Relaxed structures: Pm-3m TiIr3(100) on I4/mcm Mo2B(001)

2 cells of TiIr3(100) on 1 of Mo2B(001), with [01-1] along [010]; the film is strained by +1.9% and +1.9% in the plane and −1.6% along its normal. The learned potential PET-MAD placed the film on the substrate, for up to three pairs of terminations. DFT then relaxed up to 6 Å on each side of the interface, with the rest of the substrate held and the rest of the film rigid, and the same atoms of each slab alone.

The interface (10 B, 18 Ir, 20 Mo and 6 Ti atoms), relaxed in r2SCAN+rVV10:
54
Lattice="5.5335 0 0 0 5.5335 0 0 0 35.84" pbc="T T F"
B 2.768 2.764 7.113
B 0 5.533 7.115
Mo 1.824 0.943 7.794
Mo 4.588 1.823 7.794
Mo 0.943 3.709 7.794
Mo 3.711 4.589 7.792
B 2.768 2.766 8.961
B 0 5.533 8.96
Mo 3.714 0.945 10.133
Mo 0.946 1.821 10.133
Mo 4.587 3.715 10.133
Mo 1.819 4.586 10.133
B 0.001 0 11.331
B 2.767 2.766 11.327
Mo 1.827 0.94 12.513
Mo 4.593 1.827 12.512
Mo 0.94 3.705 12.512
Mo 3.706 4.592 12.514
B 2.766 2.765 13.723
B 0 5.532 13.719
Mo 3.69 0.921 14.873
Mo 0.926 1.837 14.884
Mo 4.606 3.693 14.884
Mo 1.842 4.608 14.874
B 2.766 2.764 15.986
B 5.532 5.531 15.988
Mo 1.621 1.141 17.317
Mo 4.388 1.619 17.272
Mo 1.145 3.909 17.274
Mo 3.909 4.386 17.317
Ir 2.765 2.763 19.23
Ir 5.531 5.53 19.229
Ir 5.531 2.763 19.312
Ir 2.765 5.53 19.335
Ti 1.371 1.389 21.206
Ir 4.148 1.379 21.17
Ir 1.382 4.146 21.169
Ti 4.157 4.137 21.206
Ir 2.765 2.762 23.066
Ir 5.531 2.763 23.083
Ir 2.764 5.529 23.071
Ir 5.532 5.529 23.066
Ti 1.378 1.382 24.909
Ti 4.145 4.149 24.909
Ir 4.149 1.378 24.975
Ir 1.382 4.145 24.975
Ir 0.001 2.76 26.878
Ir 2.767 2.76 26.877
Ir 0 5.527 26.877
Ir 2.768 5.527 26.878
Ti 1.382 1.384 28.628
Ti 4.149 4.151 28.628
Ir 4.153 1.374 28.731
Ir 1.387 4.141 28.731

The strained slab of Pm-3m TiIr3(100) alone (18 Ir and 6 Ti atoms), relaxed in r2SCAN+rVV10:
24
Lattice="5.5335 0 0 0 5.5335 0 0 0 22.4" pbc="T T F"
Ir 2.762 2.76 6.522
Ir 5.529 2.762 6.522
Ir 2.762 5.529 6.522
Ir 5.529 5.526 6.522
Ti 1.377 1.379 8.291
Ir 4.146 1.377 8.311
Ir 1.379 4.144 8.311
Ti 4.144 4.146 8.291
Ir 2.762 2.761 10.222
Ir 5.528 2.761 10.222
Ir 2.762 5.528 10.222
Ir 5.529 5.527 10.222
Ti 1.375 1.381 12.044
Ti 4.142 4.147 12.044
Ir 4.146 1.377 12.111
Ir 1.379 4.144 12.111
Ir 2.764 2.759 14.012
Ir 5.532 2.759 14.013
Ir 2.765 5.526 14.013
Ir 5.53 5.525 14.012
Ti 1.379 1.383 15.763
Ti 4.146 4.149 15.763
Ir 4.15 1.373 15.866
Ir 1.384 4.14 15.866

The interface (10 B, 18 Ir, 20 Mo and 6 Ti atoms), relaxed in r2SCAN+rVV10:
54
Lattice="5.5335 0 0 0 5.5335 0 0 0 35.84" pbc="T T F"
B 2.768 2.764 7.112
B 0 5.533 7.114
Mo 1.824 0.943 7.792
Mo 4.588 1.823 7.793
Mo 0.943 3.709 7.793
Mo 3.711 4.589 7.791
B 2.768 2.766 8.96
B 0 5.533 8.958
Mo 3.714 0.945 10.132
Mo 0.946 1.821 10.132
Mo 4.587 3.715 10.132
Mo 1.819 4.586 10.132
B 0.001 0 11.329
B 2.767 2.766 11.325
Mo 1.845 0.951 12.508
Mo 4.581 1.845 12.508
Mo 0.952 3.688 12.508
Mo 3.688 4.58 12.507
B 0 5.533 13.576
B 2.765 2.765 13.827
Mo 3.732 0.896 14.876
Mo 0.895 1.801 14.878
Mo 4.635 3.732 14.876
Mo 1.801 4.635 14.878
B 2.764 2.765 15.909
B 5.533 0 16.203
Mo 1.769 1.078 17.238
Mo 4.445 1.764 17.239
Mo 1.078 3.765 17.239
Mo 3.77 4.445 17.24
Ir 5.532 2.764 19.381
Ir 2.764 5.53 19.381
Ti 5.531 5.531 19.494
Ti 2.764 2.763 19.551
Ir 1.363 1.389 21.259
Ir 4.139 1.362 21.258
Ir 4.165 4.138 21.258
Ir 1.39 4.164 21.259
Ti 2.764 2.764 23.209
Ir 5.531 2.763 23.185
Ir 2.764 5.53 23.185
Ti 5.531 5.53 23.222
Ir 1.38 1.379 25.057
Ir 4.148 1.38 25.057
Ir 1.382 4.146 25.057
Ir 4.147 4.146 25.057
Ti 0 0 26.975
Ti 2.767 2.766 26.975
Ir 5.53 2.762 26.982
Ir 2.763 5.529 26.982
Ir 1.384 1.383 28.738
Ir 4.151 1.375 28.739
Ir 1.384 4.142 28.739
Ir 4.151 4.15 28.738

The strained slab of Pm-3m TiIr3(100) alone (18 Ir and 6 Ti atoms), relaxed in r2SCAN+rVV10:
24
Lattice="5.5335 0 0 0 5.5335 0 0 0 22.4" pbc="T T F"
Ir 5.527 2.761 6.571
Ir 2.761 5.527 6.571
Ti 2.759 2.765 6.674
Ti 5.525 5.532 6.674
Ir 1.377 1.379 8.39
Ir 4.143 1.379 8.391
Ir 1.376 4.146 8.39
Ir 4.144 4.145 8.391
Ti 2.76 2.763 10.34
Ir 5.527 2.762 10.319
Ir 2.76 5.529 10.319
Ti 5.527 5.53 10.34
Ir 1.376 1.378 12.185
Ir 4.144 1.379 12.185
Ir 1.377 4.145 12.185
Ir 4.143 4.145 12.185
Ti 2.763 2.765 14.102
Ir 5.526 2.761 14.11
Ir 2.759 5.528 14.11
Ti 5.529 5.532 14.102
Ir 1.38 1.382 15.866
Ir 4.147 1.374 15.867
Ir 1.38 4.141 15.867
Ir 4.147 4.149 15.866

The interface (10 B, 18 Ir, 20 Mo and 6 Ti atoms), relaxed in r2SCAN+rVV10:
54
Lattice="5.5335 0 0 0 5.5335 0 0 0 35.84" pbc="T T F"
B 2.766 2.764 7.042
Mo 1.793 0.944 7.754
Mo 4.587 1.792 7.756
Mo 0.943 3.737 7.753
Mo 3.739 4.586 7.753
B 2.767 2.766 8.824
B 5.533 0 8.944
Mo 3.699 0.959 10.067
Mo 0.96 1.835 10.067
Mo 4.573 3.7 10.067
Mo 1.832 4.572 10.066
B 0.001 0 11.213
B 2.767 2.766 11.328
Mo 1.827 0.94 12.457
Mo 4.594 1.827 12.457
Mo 0.94 3.706 12.457
Mo 3.706 4.594 12.457
B 2.767 2.767 13.59
B 0 0 13.69
Mo 3.695 0.941 14.828
Mo 0.941 1.837 14.828
Mo 4.592 3.695 14.828
Mo 1.837 4.592 14.828
B 0 0 15.866
B 2.767 2.766 15.943
Mo 1.702 0.945 17.231
Mo 4.588 1.701 17.231
Mo 0.945 3.831 17.231
Mo 3.831 4.588 17.231
B 2.766 2.766 17.636
Ir 5.533 5.532 19.332
Ir 2.766 2.765 19.556
Ti 5.533 2.765 19.619
Ti 2.766 5.532 19.619
Ir 1.369 1.361 21.349
Ir 4.17 1.368 21.349
Ir 1.361 4.162 21.349
Ir 4.163 4.17 21.349
Ir 2.766 2.765 23.268
Ti 5.533 2.765 23.289
Ti 2.766 5.532 23.289
Ir 5.532 5.532 23.285
Ir 1.383 1.382 25.142
Ir 4.148 1.381 25.142
Ir 1.382 4.148 25.142
Ir 4.15 4.148 25.142
Ti 2.768 0.002 27.06
Ti 0.002 2.768 27.06
Ir 2.765 2.764 27.067
Ir 5.532 5.531 27.067
Ir 1.386 1.377 28.824
Ir 4.153 1.385 28.823
Ir 4.152 4.144 28.824
Ir 1.386 4.152 28.823
